Relaxed surfaces of LaMg3 (Fm-3m)

Miller indices refer to the conventional cell with roughly a = 7.5 Å. A slab's termination, or an adsorbate's site, needn't be the most stable one. Unless it was free, the lattice is the bulk crystal's, which may come from another functional.

A (110) slab with O added as an adsorbate (La3Mg9O), relaxed in RPBE with the first 8 atoms held:
13
Lattice="5.3696 0 0 0 7.5938 0 0 0 21.0096" pbc="T T F"
Mg 2.685 2.01 6.445
Mg 2.685 5.584 6.445
La 0 0 6.568
Mg 0 3.797 6.817
Mg 2.685 0 9.255
Mg 0 1.827 9.255
La 2.685 3.797 9.255
Mg 0 5.766 9.255
Mg 5.284 3.797 11.709
Mg 2.56 1.975 11.976
Mg 2.56 5.619 11.977
La 5.119 0 12.116
O 2.949 0 12.564

A (110) slab with O added as an adsorbate (La3Mg9O), relaxed in RPBE with the first 8 atoms held:
13
Lattice="5.3696 0 0 0 7.5938 0 0 0 21.0096" pbc="T T F"
Mg 2.685 2.01 6.445
Mg 2.685 5.584 6.445
La 0 0 6.568
Mg 0 3.797 6.817
Mg 2.685 0 9.255
Mg 0 1.827 9.255
La 2.685 3.797 9.255
Mg 0 5.766 9.255
Mg 0 3.795 11.708
Mg 2.685 1.981 11.952
Mg 2.685 5.62 11.954
La 0 7.589 12.051
O 2.685 0.005 12.41
